Relaxed point defects in SnTi5Ag12S18 (P3)

Each is one defect in a periodic cell, named by the atoms that it adds and removes. Nearby atoms may have rearranged, and its site needn't be the most stable one. Unless it was free, the lattice is the bulk crystal's, which may come from another functional.

Cl in place of one S atom (Ag24ClS35Sn2Ti10, charge +1), relaxed in r2SCAN+rVV10:
72
Lattice="5.6138 -9.7233 0 -5.6138 -9.7233 0 0 0 -13.0801" pbc="T T T"
Ag -1.926 -9.767 -13.054
S 0.225 -8.502 -13.056
Sn 5.593 -9.745 -12.069
Ti -0.007 -12.926 -11.953
Ti -0.065 -6.421 -11.878
Ti 1.788 -3.371 -11.766
Ti 1.747 -9.786 -11.641
Ti -3.641 -6.412 -11.622
S 0.128 -17.356 -10.56
S -3.981 -10.963 -10.454
S 1.654 -7.664 -10.52
S 1.567 -14.13 -10.371
Cl -1.882 -13.842 -10.359
S 3.722 -10.559 -10.444
S 0.201 -11.029 -10.297
S -1.83 -7.207 -10.292
S 0.3 -4.526 -10.321
Ag -3.584 -8.753 -9.084
Ag 3.762 -8.223 -9.059
Ag -1.98 -11.196 -8.955
Ag -0.207 -8.797 -8.979
Ag -0.348 -2.303 -9.027
Ag 2.249 -12.01 -8.94
Ag -1.954 -4.918 -8.945
Ag 0.266 -15.669 -8.77
Ag 1.784 -5.99 -8.733
S -1.91 -12.296 -6.706
S 3.558 -8.957 -6.703
S -3.827 -8.346 -6.658
S 0.37 -2.206 -6.666
Ag -1.758 -16.231 -6.645
S 1.546 -11.668 -6.587
S 0.287 -8.486 -6.571
S -1.875 -5.685 -6.564
S 0.329 -14.961 -6.461
Ag 3.708 -12.88 -6.519
Ag -1.846 -9.807 -6.427
S 1.667 -5.287 -6.446
Sn -5.588 -9.724 -5.564
Ti -0.075 -12.883 -5.417
Ti -0.063 -6.482 -5.302
Ti 1.801 -9.698 -5.07
Ti -3.651 -13.054 -5.048
Ti -3.625 -6.403 -4.987
S 0.267 -17.427 -3.895
S -3.953 -10.926 -3.919
S 3.765 -10.505 -3.901
S 1.614 -14.115 -3.817
S -1.781 -13.701 -3.751
S 0.211 -10.984 -3.805
S 1.552 -7.707 -3.794
S 0.292 -4.52 -3.79
S -1.798 -7.252 -3.726
Ag -0.363 -2.362 -2.566
Ag 2.25 -11.976 -2.475
Ag -3.452 -8.899 -2.486
Ag 3.794 -8.231 -2.528
Ag 2.324 -5.613 -2.469
Ag -1.926 -4.937 -2.452
Ag -0.199 -15.404 -2.419
Ag -1.961 -11.464 -2.396
Ag -0.303 -8.929 -2.346
S 3.517 -8.994 -0.176
S 0.315 -2.189 -0.182
S 1.483 -11.668 -0.123
S -3.916 -8.329 -0.13
S -1.893 -5.667 -0.074
S 1.612 -5.266 -0.09
Ag -1.778 -16.253 -0.034
S 0.319 -14.927 -0.034
Ag 3.651 -12.865 -0.031
S -1.925 -12.253 -0.035

Cl in place of one S atom (Ag24ClS35Sn2Ti10, charge -1), loosely relaxed in r2SCAN+rVV10:
72
Lattice="5.6138 -9.7233 0 -5.6138 -9.7233 0 0 0 -13.0801" pbc="T T T"
Ag -1.702 -16.24 -13.039
Ag 3.586 -12.797 -13.044
S 0.061 -8.547 -12.993
Ag -2.001 -9.974 -12.947
Sn 5.581 -9.728 -12.019
Ti 0.043 -12.811 -11.924
Ti -0.089 -6.445 -11.946
Ti 1.787 -3.27 -11.78
Ti 1.879 -9.725 -11.714
Ti -3.756 -6.541 -11.653
S 1.811 -13.973 -10.648
S 0.159 -17.309 -10.361
Cl -1.776 -13.973 -10.397
S -3.852 -11.039 -10.436
S 0.078 -11.017 -10.361
S 3.608 -10.648 -10.396
S 1.528 -7.73 -10.442
S -1.871 -7.132 -10.268
S 0.327 -4.535 -10.341
Ag -3.468 -8.823 -9.108
Ag 3.621 -8.332 -9.125
Ag -0.317 -2.359 -9.089
Ag -0.4 -8.82 -8.989
Ag -1.937 -4.873 -8.951
Ag 0.492 -15.253 -8.917
Ag 2.017 -12.111 -8.906
Ag -1.946 -11.377 -8.889
Ag 1.912 -5.869 -8.829
Ag -1.683 -16.209 -6.786
S 3.591 -8.922 -6.707
S -3.853 -8.332 -6.69
S 0.397 -2.174 -6.696
Ag 3.737 -12.831 -6.596
S -1.884 -12.27 -6.626
S 0.295 -8.465 -6.61
S -1.826 -5.65 -6.564
S 0.366 -14.93 -6.518
S 1.56 -11.67 -6.546
Ag -1.859 -9.766 -6.456
S 1.707 -5.3 -6.481
Sn -5.573 -9.713 -5.526
Ti -0.057 -12.9 -5.339
Ti -0.014 -6.478 -5.291
Ti 1.807 -9.635 -5.141
Ti -3.574 -6.398 -5.067
Ti 1.932 -3.371 -5.07
S 0.305 -17.404 -3.9
S -3.94 -10.944 -3.91
S 3.768 -10.466 -3.896
S 1.619 -14.144 -3.822
S -1.797 -13.748 -3.774
S 0.247 -10.949 -3.814
S 1.543 -7.702 -3.773
S -1.79 -7.264 -3.762
S 0.27 -4.506 -3.793
Ag 2.304 -12.026 -2.511
Ag -3.44 -8.929 -2.463
Ag 3.813 -8.157 -2.546
Ag -0.367 -2.311 -2.537
Ag -0.215 -15.402 -2.375
Ag -1.905 -11.452 -2.429
Ag 2.284 -5.571 -2.392
Ag -1.94 -4.961 -2.413
Ag -0.364 -8.925 -2.294
S 1.434 -11.578 -0.219
S 3.45 -8.948 -0.204
S 0.309 -2.255 -0.174
S -1.917 -12.428 -0.148
S -3.84 -8.306 -0.133
S 0.359 -14.926 -0.018
S -1.874 -5.595 -0.047
S 1.67 -5.384 -0.001

Cl in place of one S atom (Ag24ClS35Sn2Ti10, atomic moments summing to 0.8 μB), loosely relaxed in r2SCAN+rVV10:
72
Lattice="5.6138 -9.7233 0 -5.6138 -9.7233 0 0 0 -13.0801" pbc="T T T"
S 0.18 -8.524 -13.053
Ag -1.96 -9.806 -13.025
Sn 5.583 -9.735 -12.05
Ti -0.005 -12.876 -11.964
Ti -0.053 -6.406 -11.973
Ti 1.808 -9.76 -11.662
Ti 1.768 -3.278 -11.73
Ti -3.701 -6.49 -11.6
S 1.696 -14.052 -10.513
S 1.573 -7.7 -10.491
S 0.137 -17.369 -10.438
Cl -1.826 -13.908 -10.382
S -3.934 -10.961 -10.438
S 3.696 -10.608 -10.43
S 0.191 -11.046 -10.319
S -1.835 -7.197 -10.311
S 0.288 -4.547 -10.331
Ag -3.491 -8.777 -9.078
Ag 3.633 -8.31 -9.1
Ag -0.314 -2.367 -9.058
Ag -1.939 -11.294 -8.957
Ag -0.312 -8.826 -8.987
Ag 0.396 -15.433 -8.859
Ag 2.194 -12.06 -8.912
Ag -1.957 -4.934 -8.946
Ag 1.82 -5.939 -8.774
Ag -1.712 -16.22 -6.753
S -1.896 -12.287 -6.686
S 3.581 -8.938 -6.703
S -3.834 -8.341 -6.663
S 0.392 -2.189 -6.681
S 1.571 -11.67 -6.566
S 0.301 -8.477 -6.595
S -1.848 -5.68 -6.566
S 0.35 -14.949 -6.492
Ag 3.738 -12.872 -6.542
Ag -1.843 -9.792 -6.463
S 1.7 -5.293 -6.457
Sn -5.579 -9.722 -5.547
Ti -0.061 -12.886 -5.402
Ti -0.028 -6.48 -5.305
Ti -3.655 -13.065 -5.054
Ti 1.809 -9.663 -5.101
Ti -3.606 -6.401 -5.022
S 0.278 -17.409 -3.904
S -3.944 -10.932 -3.912
S 3.769 -10.486 -3.899
S 1.616 -14.125 -3.825
S -1.774 -13.711 -3.766
S 0.23 -10.967 -3.82
S 1.563 -7.699 -3.789
S 0.281 -4.506 -3.803
S -1.787 -7.248 -3.744
Ag 2.274 -11.995 -2.49
Ag -3.439 -8.882 -2.491
Ag 3.807 -8.201 -2.525
Ag -0.363 -2.342 -2.548
Ag -0.199 -15.4 -2.393
Ag -1.929 -11.447 -2.414
Ag 2.309 -5.575 -2.45
Ag -1.925 -4.942 -2.436
Ag -0.321 -8.926 -2.342
S 1.474 -11.636 -0.16
S 3.506 -8.959 -0.167
S 0.302 -2.181 -0.176
S -1.93 -12.286 -0.075
S -3.923 -8.318 -0.138
S -1.91 -5.652 -0.069
S 1.635 -5.305 -0.07
Ag -1.771 -16.22 -0.005
S 0.331 -14.937 -0.011
Ag 3.635 -12.855 -0.011
